Relaxed structures from a DFT study of an O vacancy holding one H in amorphous In-Ga-Zn oxide (In:Ga:Zn = 1:1:2)

They can include metastable forms and reference structures, such as a clean host or a free molecule. Learned potentials proposed many of the starting structures, and made any amorphous part.

A periodic cell (Ga18HIn18O89Zn36, charge +1), relaxed in r2SCAN:
162
Lattice="12.9094 0 0 0 12.9094 0 0 0 12.9094" pbc="T T T"
Ga 9.528 0.073 0.054
O 6.063 6.045 0.083
O 7.439 8.944 0.061
Ga 7.642 2.727 0.206
O 4.313 3.57 0.243
Ga 9.21 8.436 0.207
O 2.732 10.398 0.292
O 6.505 1.32 0.38
O 0.307 4.844 0.548
In 11.077 5.571 0.529
O 2.687 7.181 0.503
Zn 3.89 11.881 0.451
Ga 3.579 8.817 0.599
O 9.27 6.689 0.711
O 0.782 0.09 0.834
O 5.812 11.647 0.772
O 3.596 0.761 1.221
Zn 7.606 5.907 1.17
Zn 6.355 9.871 1.379
Zn 12.275 11.882 1.391
In 0.979 6.708 1.519
Ga 11.753 8.361 1.531
O 10.228 9.32 1.497
O 9.077 12.274 1.649
O 10.908 3.841 1.704
O 7.668 3.898 1.68
Zn 5.275 1.461 1.947
Ga 1.94 0.811 2.039
In 3.215 4.064 1.96
O 0.543 8.773 2.04
O 4.769 8.9 1.971
O 1.639 2.631 2.134
Zn 7.19 12.358 2.064
In 12.89 3.814 2.455
O 11.761 6.673 2.457
Zn 9.36 4.04 2.748
O 1.667 5.288 2.906
O 4.422 5.517 2.943
O 7.37 10.496 2.948
Zn 6.11 4.456 2.978
O 6.957 6.405 2.973
In 9.479 10.579 3.04
O 11.855 11.054 3.049
O 4.596 2.897 3.063
O 6.56 0.807 3.244
In 5.091 7.43 3.369
O 2.029 12.88 3.646
O 12.094 1.241 3.844
Zn 0.188 9.535 3.775
Zn 8.359 7.226 3.906
O 9.123 2.685 4.246
O 9.393 5.537 4.184
O 9.426 8.73 4.331
Ga 11.558 12.414 4.308
Ga 7.513 1.771 4.427
O 12.196 4.316 4.385
Zn 2.927 5.61 4.399
In 11.487 6.332 4.537
O 9.792 12.058 4.515
Zn 6.446 10.264 4.628
O 6.557 3.456 4.739
Zn 2.992 11.543 4.67
Zn 0.972 0.97 4.831
O 1.624 10.143 4.84
Ga 4.639 2.946 4.933
O 6.067 8.393 4.928
In 11.126 2.688 4.979
O 3.464 7.337 4.998
O 4.918 11.437 4.975
Zn 8.234 4.337 5.239
O 12.794 7.995 5.156
O 3.338 4.104 5.447
Zn 1.859 8.289 5.63
Ga 5.548 0.035 5.825
O 7.328 0.643 5.877
O 12.532 12.337 5.866
O 4.512 1.5 5.973
Ga 9.002 9.035 6.115
O 7.831 10.498 6.144
Zn 8.785 12.276 6.115
O 1.201 2.031 6.301
Zn 0.863 10.942 6.473
O 11.036 6.339 6.6
In 4.854 8.034 6.578
O 2.585 11.972 6.723
Zn 2.12 3.608 6.809
O 8.232 7.479 6.791
O 10.83 2.155 6.901
O 8.853 4.314 7.03
O 3.079 9.224 7.014
O 10.502 9.333 7.146
Zn 11.583 0.391 7.313
Ga 9.367 6.095 7.256
In 12.094 7.99 7.427
Zn 1.894 0.722 7.517
Ga 3.922 10.925 7.531
O 5.398 12.237 7.597
O 9.817 12.574 7.723
O 5.763 6.57 7.812
O 1.109 7.228 7.751
O 5.413 9.628 7.926
Zn 6.882 10.852 7.865
Ga 9.841 3.147 8.062
O 0.31 10.077 8.142
O 3.189 4.938 8.247
Zn 10.257 10.661 8.438
O 0.129 0.549 8.574
Zn 5.146 0.979 8.622
O 1.198 3.589 8.613
Zn 7.393 7.284 8.678
Zn 1.283 5.582 8.781
In 1.949 8.89 8.816
Ga 4.478 5.988 8.929
O 3.124 0.939 9.042
O 5.218 2.85 9.134
O 9.021 6.176 9.074
O 8.349 10.817 9.073
O 11.059 3.974 9.186
Zn 12.875 2.355 9.296
O 3.656 7.653 9.414
O 3.308 10.796 9.385
Zn 12.897 11.664 9.368
In 8.765 0.001 9.55
O 9.032 2.219 9.515
O 11.752 7.088 9.498
In 3.206 3.202 9.552
O 6.761 0.683 9.887
Ga 10.612 5.722 9.873
O 11.07 11.483 9.949
Zn 6.934 2.641 10.002
In 4.93 9.36 10.022
O 6.84 8.234 10.236
Ga 2.909 12.448 10.258
O 4.394 5.343 10.717
O 1.231 5.763 10.789
O 6.053 10.858 10.849
O 1.44 8.664 10.879
O 1.202 12.064 10.929
In 7.943 10.018 10.975
In 10.4 2.925 11.12
Zn 12.828 7.41 11.051
O 12.371 2.255 11.207
O 2.257 2.743 11.336
In 2.918 6.937 11.326
O 4.07 0.091 11.591
O 6.971 3.662 11.642
O 10.46 4.953 11.556
O 9.799 9.276 11.594
O 8.494 12.226 11.598
Zn 11.153 10.664 11.67
Zn 0.94 4.039 11.815
In 6.261 12.694 11.79
O 4.464 8.419 11.9
Zn 0.068 0.571 11.991
Zn 6.285 7.614 12.011
Zn 1.235 10.309 11.995
Ga 5.417 4.609 12.091
Zn 3.535 1.85 12.447
H 12.55 10.185 12.543
O 9.276 1.937 12.615
O 11.277 12.447 12.689
O 12.123 7.391 12.865

A periodic cell (Ga18HIn18O89Zn36, charge +1), relaxed in HSE06:
162
Lattice="12.9094 0 0 0 12.9094 0 0 0 12.9094" pbc="T T T"
Ga 9.52 0.079 0.046
O 6.083 6.055 0.078
O 7.435 8.947 0.067
Ga 7.638 2.732 0.193
O 4.276 3.61 0.241
Ga 9.199 8.435 0.213
O 2.738 10.409 0.319
O 6.483 1.342 0.354
In 11.082 5.567 0.521
O 2.668 7.21 0.494
Zn 3.892 11.901 0.454
O 0.327 4.865 0.557
Ga 3.579 8.829 0.613
O 9.282 6.689 0.707
O 0.759 0.103 0.847
O 5.813 11.664 0.775
O 3.58 0.784 1.215
Zn 7.615 5.909 1.17
Zn 6.347 9.882 1.381
Zn 12.28 11.847 1.382
In 0.985 6.717 1.53
Ga 11.738 8.333 1.538
O 10.22 9.298 1.511
O 9.072 12.264 1.634
O 7.679 3.899 1.669
O 10.936 3.855 1.707
Zn 5.27 1.466 1.943
Ga 1.926 0.824 2.036
In 3.222 4.061 1.985
O 0.523 8.752 2.046
O 4.776 8.883 1.975
O 1.635 2.646 2.144
Zn 7.195 12.356 2.074
In 12.903 3.84 2.457
O 11.77 6.654 2.468
Zn 9.374 4.024 2.739
O 1.681 5.297 2.903
O 4.431 5.524 2.948
O 7.372 10.498 2.946
Zn 6.122 4.465 2.984
O 6.964 6.408 2.978
In 9.471 10.573 3.032
O 4.604 2.908 3.073
O 11.85 11.041 3.052
O 6.583 0.837 3.217
In 5.104 7.428 3.376
O 2.037 12.89 3.634
Zn 0.182 9.524 3.778
O 12.067 1.223 3.857
Zn 8.389 7.207 3.905
O 9.129 2.685 4.249
O 9.414 5.526 4.181
O 9.413 8.742 4.331
Ga 11.544 12.394 4.306
Ga 7.515 1.778 4.424
O 12.201 4.299 4.389
Zn 2.946 5.61 4.404
In 11.508 6.311 4.547
O 9.785 12.036 4.507
Zn 6.453 10.26 4.63
O 6.568 3.461 4.739
Zn 2.998 11.541 4.651
Zn 0.942 0.944 4.819
O 1.629 10.136 4.827
Ga 4.653 2.956 4.941
O 6.042 8.398 4.936
O 4.933 11.458 4.938
In 11.126 2.679 4.976
O 3.471 7.337 5.002
Zn 8.252 4.334 5.245
O 12.799 7.974 5.159
O 3.353 4.109 5.459
Zn 1.868 8.295 5.616
Ga 5.553 0.032 5.82
O 7.332 0.633 5.854
O 12.518 12.322 5.858
O 4.548 1.512 5.977
Ga 9.011 9.027 6.117
Zn 8.79 12.27 6.113
O 7.839 10.489 6.153
O 1.228 2.003 6.281
Zn 0.871 10.94 6.459
O 11.03 6.348 6.596
In 4.846 8.037 6.581
O 2.602 11.955 6.707
Zn 2.103 3.591 6.785
O 8.236 7.475 6.79
O 10.829 2.16 6.893
O 8.857 4.321 7.036
O 3.081 9.214 7.019
O 10.499 9.316 7.163
Zn 11.579 0.39 7.314
Ga 9.369 6.1 7.269
In 12.089 7.979 7.435
Zn 1.907 0.697 7.502
Ga 3.92 10.919 7.541
O 5.397 12.231 7.583
O 9.805 12.578 7.739
O 5.738 6.585 7.82
O 1.089 7.218 7.773
O 5.401 9.628 7.931
Zn 6.877 10.837 7.857
Ga 9.842 3.148 8.059
O 0.331 10.054 8.117
O 3.186 4.943 8.275
O 0.152 0.505 8.545
Zn 10.234 10.655 8.451
Zn 5.142 0.98 8.611
O 1.206 3.566 8.601
Zn 7.38 7.279 8.683
Zn 1.287 5.568 8.791
In 1.947 8.874 8.805
Ga 4.465 6.005 8.946
O 3.125 0.936 9.041
O 5.205 2.858 9.12
O 9.007 6.185 9.079
O 8.331 10.834 9.087
O 11.021 3.995 9.191
Zn 0.031 2.291 9.321
O 3.655 7.677 9.422
O 3.319 10.805 9.387
Zn 0.012 11.63 9.359
In 8.722 0.015 9.536
O 9.021 2.214 9.501
In 3.205 3.19 9.523
O 11.728 7.085 9.514
O 6.74 0.695 9.891
Ga 10.587 5.723 9.89
O 11.114 11.423 9.943
Zn 6.918 2.657 9.995
In 4.931 9.377 10.025
O 6.831 8.254 10.233
Ga 2.914 12.45 10.261
O 4.407 5.4 10.738
O 1.257 5.8 10.791
O 1.435 8.679 10.867
O 6.052 10.862 10.87
O 1.215 12.055 10.929
Zn 12.824 7.425 11.049
In 7.934 10.025 10.979
In 10.397 2.916 11.098
O 12.307 2.154 11.153
O 2.263 2.771 11.313
In 2.924 6.982 11.327
O 4.068 0.101 11.59
O 6.946 3.668 11.642
O 10.46 4.933 11.565
O 9.772 9.281 11.604
O 8.489 12.249 11.579
Zn 11.143 10.649 11.673
Zn 1.054 4.128 11.85
In 6.257 12.701 11.792
O 4.455 8.448 11.905
Zn 0.025 0.527 11.996
Zn 6.271 7.634 12.012
Zn 1.254 10.312 12.001
Ga 5.408 4.631 12.1
Zn 3.536 1.87 12.44
O 9.271 1.944 12.606
H 12.559 10.195 12.592
O 11.255 12.418 12.698
O 12.114 7.382 12.87

A periodic cell (Ga18HIn18O89Zn36, net moment 1 μB), relaxed in r2SCAN:
162
Lattice="12.9094 0 0 0 12.9094 0 0 0 12.9094" pbc="T T T"
Ga 7.552 2.692 0.248
O 6.036 6.042 0.178
O 7.465 8.894 0.183
O 4.309 3.555 0.317
Ga 9.245 8.372 0.324
O 2.712 10.375 0.336
O 6.347 1.334 0.382
O 0.361 4.828 0.495
In 11.115 5.548 0.516
O 2.644 7.173 0.528
Zn 3.91 11.842 0.478
Ga 3.567 8.779 0.654
O 9.288 6.611 0.754
Ga 12.085 8.922 0.889
O 5.811 11.655 0.861
O 3.436 0.702 1.221
Zn 7.609 5.865 1.214
O 10.385 9.241 1.514
Zn 6.353 9.877 1.452
O 10.909 3.734 1.62
In 0.925 6.681 1.554
O 9.251 12.293 1.574
Zn 12.374 12.271 1.62
O 7.609 3.865 1.728
Zn 5.195 1.342 1.986
In 3.172 4.004 1.991
O 0.561 8.732 2.03
O 4.765 8.877 2.019
Zn 7.364 12.381 1.999
Ga 1.843 0.786 2.144
O 1.52 2.585 2.132
In 12.842 3.936 2.465
O 11.976 6.216 2.486
Zn 9.382 3.95 2.667
O 1.732 5.251 2.929
O 7.458 10.53 2.944
Zn 6.094 4.384 2.965
O 4.462 5.447 2.991
O 6.995 6.397 3.018
In 9.575 10.569 2.968
O 4.51 2.782 3.089
O 11.939 11.068 3.085
O 6.612 0.77 3.186
In 5.132 7.383 3.399
O 2.106 12.869 3.741
Zn 8.465 7.212 3.843
Zn 0.158 9.431 3.766
O 12.077 1.076 3.877
O 9.442 5.492 4.095
O 9.116 2.639 4.207
O 9.44 8.747 4.323
Ga 7.508 1.73 4.412
Zn 2.969 5.569 4.431
O 12.245 4.17 4.491
In 11.545 6.222 4.514
Ga 11.544 12.286 4.452
Zn 6.539 10.28 4.63
O 9.782 11.95 4.574
O 6.536 3.403 4.726
Zn 3.056 11.454 4.698
O 1.668 10.07 4.785
Zn 0.926 0.84 4.902
Ga 4.624 2.882 4.944
O 6.085 8.425 4.927
In 11.102 2.57 4.967
O 3.53 7.279 5.04
O 4.967 11.41 5.01
Zn 8.233 4.339 5.124
O 12.834 7.938 5.126
O 3.284 4.012 5.447
Zn 1.906 8.221 5.635
Ga 5.573 0.003 5.886
O 7.348 0.611 5.872
O 4.51 1.448 5.994
O 12.524 12.265 6.001
Ga 9.038 9.049 6.111
O 7.842 10.493 6.215
Zn 8.812 12.261 6.199
O 1.073 1.886 6.389
Zn 0.93 10.867 6.405
O 11.034 6.35 6.546
In 4.943 8.035 6.603
Zn 2.016 3.493 6.708
O 8.251 7.524 6.834
O 2.6 11.935 6.765
O 10.726 2.071 6.894
O 8.848 4.354 6.908
O 3.159 9.208 7
O 10.538 9.344 7.144
Ga 9.368 6.108 7.216
In 12.12 7.968 7.385
Zn 11.573 0.38 7.454
Zn 1.847 0.651 7.624
Ga 3.96 10.903 7.582
O 1.165 7.196 7.654
O 5.433 12.214 7.654
O 9.833 12.512 7.826
O 5.833 6.587 7.869
Ga 9.738 3.165 7.995
O 5.458 9.618 7.994
O 0.407 9.951 8.033
Zn 6.941 10.834 7.964
O 3.275 4.957 8.276
O 1.241 3.6 8.494
Zn 10.223 10.601 8.526
Zn 5.195 0.939 8.701
Zn 1.388 5.581 8.717
O 0.066 0.549 8.791
Zn 7.465 7.286 8.752
In 2.019 8.8 8.776
O 11.081 3.918 9.05
Ga 4.553 5.987 8.981
O 9.061 6.118 9.045
O 3.141 0.896 9.062
O 5.227 2.825 9.091
Zn 12.715 2.594 9.17
O 8.375 10.836 9.209
Zn 0.131 11.468 9.236
O 8.806 2.446 9.414
O 11.795 7.001 9.414
O 3.312 10.767 9.423
In 3.225 3.196 9.496
O 3.694 7.64 9.454
In 8.817 0.093 9.681
Ga 10.656 5.631 9.825
O 6.78 0.687 9.988
Zn 6.927 2.719 9.972
O 11.375 11.012 9.976
In 4.956 9.322 10.074
O 6.876 8.208 10.321
Ga 2.917 12.434 10.29
O 1.282 5.725 10.723
O 10.46 0.712 10.835
O 4.461 5.383 10.771
O 1.437 8.627 10.838
O 1.188 12.007 10.92
Zn 12.868 7.289 10.969
O 6.024 10.809 10.953
Zn 12.422 0.465 11.124
O 12.489 2.484 11.144
In 10.347 2.817 11.12
In 7.945 10.014 11.102
O 2.394 2.807 11.313
In 2.933 6.877 11.367
O 10.516 4.888 11.511
O 4.061 0.046 11.635
O 6.918 3.657 11.689
O 9.806 9.225 11.7
Zn 0.876 3.922 11.769
Zn 1.407 10.27 11.85
Zn 11.084 10.662 11.772
O 8.425 12.095 11.76
In 6.273 12.667 11.844
O 4.454 8.393 11.954
Zn 6.291 7.601 12.094
Ga 5.399 4.605 12.168
Zn 3.555 1.842 12.454
H 12.594 10.062 12.661
Ga 9.683 0.134 12.808
O 9.202 1.99 12.771
O 12.175 7.373 12.79
O 11.536 12.379 12.828

A periodic cell (Ga18HIn18O89Zn36, net moment 1 μB), relaxed in HSE06:
162
Lattice="12.9094 0 0 0 12.9094 0 0 0 12.9094" pbc="T T T"
Ga 7.552 2.697 0.239
O 6.061 6.047 0.173
O 7.464 8.893 0.178
O 4.299 3.582 0.318
Ga 9.238 8.371 0.314
O 6.341 1.346 0.356
O 2.72 10.378 0.352
O 0.357 4.832 0.492
In 11.117 5.542 0.514
O 2.627 7.19 0.514
Zn 3.915 11.854 0.477
O 9.301 6.613 0.745
Ga 3.566 8.779 0.659
Ga 12.068 8.905 0.896
O 5.817 11.659 0.854
O 3.441 0.717 1.218
Zn 7.621 5.87 1.218
Zn 6.349 9.876 1.448
In 0.924 6.675 1.544
O 10.37 9.239 1.509
O 10.924 3.743 1.625
O 9.25 12.286 1.577
Zn 12.347 12.262 1.614
O 7.618 3.867 1.72
Zn 5.206 1.363 1.976
In 3.186 4.014 1.998
O 0.545 8.709 2.027
O 4.77 8.856 2.016
Zn 7.362 12.371 2.01
O 1.528 2.606 2.135
Ga 1.87 0.816 2.159
In 12.851 3.951 2.458
O 11.991 6.201 2.494
Zn 9.39 3.933 2.666
O 1.747 5.259 2.912
O 7.455 10.524 2.943
Zn 6.108 4.401 2.972
O 4.471 5.462 2.993
O 7 6.402 3.026
In 9.562 10.558 2.966
O 4.516 2.798 3.091
O 11.93 11.058 3.083
O 6.635 0.802 3.159
In 5.142 7.385 3.409
O 2.098 12.864 3.731
Zn 0.166 9.416 3.763
O 12.049 1.06 3.886
Zn 8.488 7.192 3.854
O 9.459 5.483 4.101
O 9.121 2.637 4.218
O 9.426 8.756 4.325
Ga 7.506 1.737 4.41
Zn 2.983 5.572 4.425
Ga 11.53 12.267 4.447
O 12.248 4.152 4.482
In 11.566 6.201 4.519
Zn 6.539 10.275 4.638
O 9.777 11.923 4.571
O 6.544 3.409 4.725
Zn 3.055 11.452 4.694
O 1.665 10.063 4.788
Zn 0.897 0.806 4.899
Ga 4.632 2.896 4.943
O 6.061 8.427 4.939
In 11.105 2.562 4.964
O 3.533 7.28 5.047
O 4.973 11.425 4.99
Zn 8.25 4.33 5.138
O 12.835 7.917 5.129
O 3.296 4.023 5.455
Zn 1.908 8.221 5.637
Ga 5.566 0.003 5.885
O 7.342 0.603 5.851
O 4.527 1.458 5.978
O 12.512 12.25 5.991
Ga 9.046 9.042 6.115
O 7.847 10.481 6.225
Zn 8.804 12.254 6.189
O 1.083 1.86 6.376
Zn 0.931 10.863 6.408
O 11.037 6.347 6.54
In 4.931 8.041 6.609
Zn 1.999 3.472 6.673
O 8.264 7.514 6.831
O 2.603 11.926 6.766
O 10.738 2.083 6.889
O 8.857 4.357 6.92
O 3.157 9.205 7.012
Ga 9.379 6.108 7.223
O 10.538 9.322 7.161
Zn 11.564 0.377 7.449
In 12.118 7.952 7.39
Zn 1.841 0.638 7.63
Ga 3.953 10.903 7.596
O 5.426 12.213 7.646
O 1.154 7.196 7.67
O 9.817 12.517 7.824
O 5.813 6.605 7.874
Ga 9.743 3.163 7.997
O 5.445 9.622 8.001
O 0.416 9.944 8.034
Zn 6.934 10.826 7.964
O 3.286 4.958 8.312
O 1.256 3.592 8.474
Zn 10.212 10.604 8.527
Zn 5.199 0.93 8.714
Zn 1.403 5.573 8.727
O 0.059 0.538 8.786
Zn 7.461 7.274 8.753
In 2.014 8.793 8.775
Ga 4.55 6.005 9
O 9.062 6.117 9.046
O 3.139 0.888 9.065
O 5.221 2.816 9.097
O 11.078 3.918 9.053
Zn 12.724 2.597 9.162
O 8.367 10.848 9.218
Zn 0.138 11.452 9.248
O 8.807 2.449 9.409
O 11.781 6.992 9.422
O 3.317 10.772 9.432
In 3.225 3.182 9.476
O 3.687 7.657 9.462
In 8.815 0.094 9.683
Ga 10.648 5.623 9.834
O 6.79 0.684 9.993
Zn 6.928 2.723 9.97
O 11.372 11.021 9.971
In 4.955 9.33 10.077
O 6.87 8.22 10.313
Ga 2.918 12.435 10.296
O 1.292 5.739 10.728
O 10.446 0.724 10.82
O 4.485 5.439 10.794
O 1.432 8.635 10.83
O 1.194 12.001 10.921
Zn 12.868 7.291 10.967
O 6.024 10.809 10.959
Zn 12.404 0.465 11.113
O 12.488 2.483 11.133
In 10.35 2.812 11.115
In 7.936 10.017 11.099
O 2.414 2.824 11.297
In 2.931 6.894 11.366
O 10.515 4.873 11.515
O 4.064 0.048 11.633
O 6.908 3.66 11.689
O 9.786 9.232 11.698
Zn 0.884 3.922 11.765
Zn 11.061 10.67 11.761
O 8.424 12.098 11.761
In 6.277 12.665 11.843
Zn 1.424 10.269 11.859
O 4.446 8.408 11.954
Zn 6.278 7.612 12.09
Ga 5.403 4.621 12.175
Zn 3.567 1.856 12.447
H 12.574 10.065 12.684
Ga 9.668 0.137 12.816
O 9.202 1.992 12.766
O 12.161 7.366 12.791
O 11.514 12.387 12.82

A periodic cell (Ga18HIn18O89Zn36, charge -1), relaxed in r2SCAN:
162
Lattice="12.9094 0 0 0 12.9094 0 0 0 12.9094" pbc="T T T"
Ga 9.582 0.019 0.015
O 6.095 6.019 0.084
O 7.514 8.931 0.084
Ga 7.659 2.692 0.197
O 4.319 3.574 0.247
O 6.453 1.343 0.318
Ga 9.327 8.461 0.26
O 2.735 10.392 0.265
O 0.336 4.857 0.515
O 2.675 7.162 0.543
Zn 3.885 11.875 0.465
In 11.12 5.664 0.624
Ga 3.555 8.803 0.615
O 9.29 6.709 0.78
Ga 12.249 9.18 0.835
O 5.816 11.647 0.797
O 0.711 0.184 0.894
Zn 7.648 5.863 1.149
O 3.562 0.759 1.229
Zn 12.483 11.602 1.186
Zn 6.375 9.857 1.362
O 10.424 9.248 1.495
O 10.911 3.763 1.621
In 0.913 6.74 1.577
O 9.12 12.234 1.609
O 7.692 3.857 1.68
Zn 5.267 1.441 1.918
In 3.211 4.077 1.96
O 4.789 8.883 1.964
Ga 1.903 0.868 2.071
Zn 7.251 12.313 2.062
O 1.612 2.683 2.188
O 0.57 8.694 2.152
In 12.861 3.951 2.499
O 11.983 6.187 2.56
Zn 9.424 3.944 2.73
O 1.748 5.304 2.916
O 7.431 10.458 2.924
In 9.584 10.509 2.948
Zn 6.146 4.433 2.964
O 4.481 5.493 2.978
O 7.005 6.394 2.957
O 11.904 11.045 3.037
O 6.633 0.839 3.141
O 4.601 2.88 3.051
In 5.134 7.412 3.363
O 2.052 12.903 3.661
Zn 8.506 7.163 3.768
Zn 0.065 9.469 3.809
O 12.08 1.214 3.888
O 9.444 5.461 4.161
O 9.143 2.64 4.286
O 9.447 8.691 4.313
Ga 11.56 12.379 4.272
Ga 7.504 1.761 4.407
Zn 2.952 5.602 4.414
O 9.789 11.993 4.44
O 12.273 4.216 4.537
In 11.557 6.244 4.584
Zn 6.445 10.256 4.575
O 6.569 3.444 4.736
Zn 2.955 11.501 4.652
Zn 0.943 0.936 4.847
O 1.572 10.125 4.829
Ga 4.638 2.938 4.914
O 6.021 8.409 4.938
O 4.903 11.438 4.897
O 3.457 7.331 5.016
In 11.144 2.625 5.063
Zn 8.271 4.312 5.233
O 12.787 7.962 5.223
O 3.355 4.096 5.471
Zn 1.851 8.297 5.608
Ga 5.485 0.009 5.815
O 7.263 0.604 5.818
O 12.491 12.303 5.874
O 4.484 1.494 5.95
Zn 8.717 12.229 5.977
Ga 8.971 8.992 6.078
O 7.79 10.451 6.119
O 1.216 1.964 6.338
Zn 0.826 10.914 6.474
O 11.015 6.335 6.628
In 4.826 8.024 6.587
O 2.577 11.925 6.717
Zn 2.12 3.55 6.801
O 8.211 7.459 6.81
O 10.923 2.174 7.024
O 8.858 4.295 7.043
O 3.039 9.193 7.046
O 10.463 9.324 7.127
Zn 11.533 0.317 7.348
Ga 9.351 6.083 7.288
Zn 1.877 0.642 7.547
In 12.077 7.995 7.454
Ga 3.883 10.889 7.572
O 5.363 12.207 7.581
O 9.697 12.606 7.566
O 5.74 6.557 7.817
O 1.079 7.184 7.815
Zn 6.858 10.832 7.847
O 5.382 9.609 7.949
Ga 9.857 3.164 8.117
O 0.271 10.031 8.126
O 3.196 4.895 8.261
Zn 10.174 10.732 8.309
O 0.12 0.422 8.594
O 1.2 3.525 8.618
Zn 5.164 0.925 8.665
Zn 7.366 7.293 8.682
Zn 1.283 5.523 8.786
Ga 4.462 5.976 8.945
In 1.912 8.855 8.858
O 3.129 0.902 9.052
O 8.979 6.178 9.101
O 8.306 10.791 9.058
O 5.234 2.801 9.166
O 11.016 4.047 9.248
Zn 0.015 2.236 9.296
O 3.649 7.629 9.437
O 3.283 10.782 9.417
O 11.701 7.136 9.53
Zn 12.793 11.567 9.497
In 8.84 12.892 9.55
O 9.044 2.228 9.551
In 3.217 3.162 9.555
O 10.787 11.817 9.797
O 6.798 0.642 9.871
Ga 10.569 5.774 9.937
Zn 6.973 2.599 10.01
In 4.908 9.331 10.057
O 6.828 8.218 10.255
Ga 2.894 12.438 10.303
O 4.406 5.321 10.727
H 12.52 10.164 10.701
O 1.247 5.728 10.771
O 1.509 8.616 10.941
O 6.034 10.82 10.886
Zn 12.86 7.378 11.036
In 7.944 10.002 10.981
O 1.212 12.125 11.009
O 12.386 2.283 11.192
In 10.422 2.988 11.175
O 2.269 2.72 11.339
In 2.918 6.903 11.373
Zn 11.117 10.718 11.422
O 4.096 0.087 11.598
O 7.003 3.657 11.636
O 10.468 5.022 11.632
O 9.816 9.288 11.583
O 8.46 12.182 11.623
Zn 0.93 4.012 11.82
In 6.279 12.669 11.79
O 4.485 8.382 11.936
Zn 0.062 0.612 12.029
Zn 1.104 10.306 12.04
Ga 5.44 4.588 12.089
Zn 6.32 7.621 12.059
Zn 3.548 1.842 12.458
O 9.283 1.896 12.591
O 11.308 12.389 12.561
O 12.216 7.483 12.87

A periodic cell (Ga18HIn18O89Zn36, charge -1), relaxed in HSE06:
162
Lattice="12.9094 0 0 0 12.9094 0 0 0 12.9094" pbc="T T T"
Ga 9.573 0.029 0.017
O 6.119 6.027 0.081
O 7.514 8.93 0.085
Ga 7.655 2.698 0.187
O 6.441 1.358 0.291
O 4.307 3.602 0.253
Ga 9.322 8.46 0.254
O 2.744 10.399 0.286
O 0.345 4.864 0.517
O 2.659 7.184 0.53
Zn 3.893 11.891 0.462
In 11.129 5.659 0.624
Ga 3.556 8.809 0.621
O 9.306 6.706 0.761
Ga 12.237 9.164 0.844
O 5.822 11.657 0.793
O 0.702 0.196 0.903
O 3.556 0.778 1.22
Zn 7.661 5.87 1.152
Zn 12.469 11.616 1.2
Zn 6.371 9.862 1.361
O 10.408 9.249 1.494
O 10.931 3.774 1.631
In 0.917 6.735 1.572
O 9.12 12.233 1.605
O 7.7 3.86 1.671
Zn 5.267 1.453 1.909
In 3.22 4.075 1.976
O 4.795 8.862 1.962
Ga 1.902 0.879 2.066
Zn 7.254 12.313 2.069
O 1.614 2.693 2.196
O 0.556 8.672 2.153
In 12.873 3.966 2.495
O 11.998 6.172 2.567
Zn 9.429 3.931 2.725
O 1.764 5.309 2.904
O 7.426 10.462 2.924
In 9.569 10.503 2.943
Zn 6.156 4.443 2.969
O 4.489 5.502 2.985
O 7.012 6.398 2.962
O 11.894 11.031 3.043
O 6.657 0.873 3.107
O 4.607 2.893 3.057
In 5.144 7.41 3.368
O 2.057 12.904 3.647
Zn 8.523 7.144 3.783
Zn 0.067 9.455 3.808
O 12.052 1.188 3.9
O 9.46 5.451 4.167
O 9.144 2.639 4.289
O 9.428 8.701 4.315
Ga 11.541 12.354 4.279
Ga 7.5 1.767 4.401
Zn 2.966 5.603 4.414
O 9.777 11.969 4.437
O 12.275 4.197 4.531
In 11.577 6.22 4.59
Zn 6.447 10.25 4.581
Zn 2.954 11.497 4.641
O 6.575 3.449 4.737
Zn 0.917 0.904 4.833
O 1.571 10.114 4.829
Ga 4.645 2.949 4.917
O 5.997 8.41 4.944
O 4.909 11.45 4.877
O 3.459 7.328 5.028
In 11.143 2.616 5.051
Zn 8.286 4.302 5.246
O 12.786 7.938 5.227
O 3.356 4.096 5.478
Zn 1.853 8.294 5.609
Ga 5.48 0.006 5.813
O 7.257 0.593 5.789
O 4.505 1.502 5.941
O 12.476 12.284 5.873
Zn 8.712 12.223 5.977
Ga 8.979 8.985 6.083
O 7.794 10.439 6.13
O 1.22 1.929 6.319
Zn 0.829 10.908 6.473
O 11.016 6.33 6.623
In 4.816 8.029 6.591
O 2.582 11.912 6.711
Zn 2.093 3.525 6.765
O 8.224 7.45 6.811
O 10.906 2.173 7.002
O 8.86 4.296 7.056
O 3.039 9.19 7.056
O 10.462 9.305 7.144
Zn 11.527 0.32 7.345
Ga 9.36 6.08 7.297
Zn 1.872 0.624 7.546
In 12.073 7.978 7.458
Ga 3.878 10.886 7.582
O 5.358 12.205 7.572
O 9.688 12.601 7.569
O 5.722 6.577 7.825
O 1.066 7.186 7.829
Zn 6.852 10.824 7.846
O 5.37 9.611 7.953
Ga 9.859 3.156 8.116
O 0.278 10.021 8.124
O 3.207 4.902 8.293
Zn 10.152 10.726 8.314
O 0.117 0.414 8.588
O 1.215 3.514 8.59
Zn 5.167 0.916 8.671
Zn 7.364 7.281 8.687
Zn 1.306 5.52 8.793
In 1.906 8.851 8.854
O 3.127 0.897 9.05
Ga 4.459 5.996 8.966
O 8.981 6.175 9.105
O 8.292 10.799 9.07
O 5.228 2.796 9.165
O 11.003 4.045 9.248
Zn 0.04 2.226 9.303
O 3.645 7.651 9.444
O 3.291 10.789 9.422
In 3.219 3.15 9.524
O 11.69 7.124 9.535
Zn 12.791 11.559 9.497
O 9.058 2.214 9.55
In 8.841 12.887 9.552
O 10.781 11.821 9.792
O 6.805 0.642 9.874
Ga 10.563 5.764 9.946
Zn 6.968 2.601 10.01
In 4.909 9.341 10.059
O 6.823 8.231 10.25
Ga 2.895 12.44 10.306
H 12.511 10.158 10.703
O 4.429 5.38 10.75
O 1.263 5.747 10.772
O 1.505 8.625 10.929
O 6.035 10.819 10.898
Zn 12.856 7.39 11.034
In 7.936 10.003 10.983
O 1.216 12.126 11.008
O 12.376 2.266 11.178
In 10.43 2.979 11.167
O 2.293 2.749 11.316
In 2.917 6.932 11.371
Zn 11.1 10.733 11.426
O 4.1 0.092 11.592
O 6.988 3.662 11.635
O 10.482 5.002 11.635
O 9.798 9.299 11.585
O 8.457 12.194 11.621
Zn 0.97 4.044 11.823
In 6.283 12.67 11.787
O 4.478 8.402 11.936
Zn 0.045 0.603 12.037
Zn 1.121 10.312 12.044
Ga 5.439 4.607 12.098
Zn 6.307 7.634 12.056
Zn 3.561 1.86 12.446
O 9.282 1.906 12.588
O 11.294 12.397 12.569
O 12.21 7.474 12.872
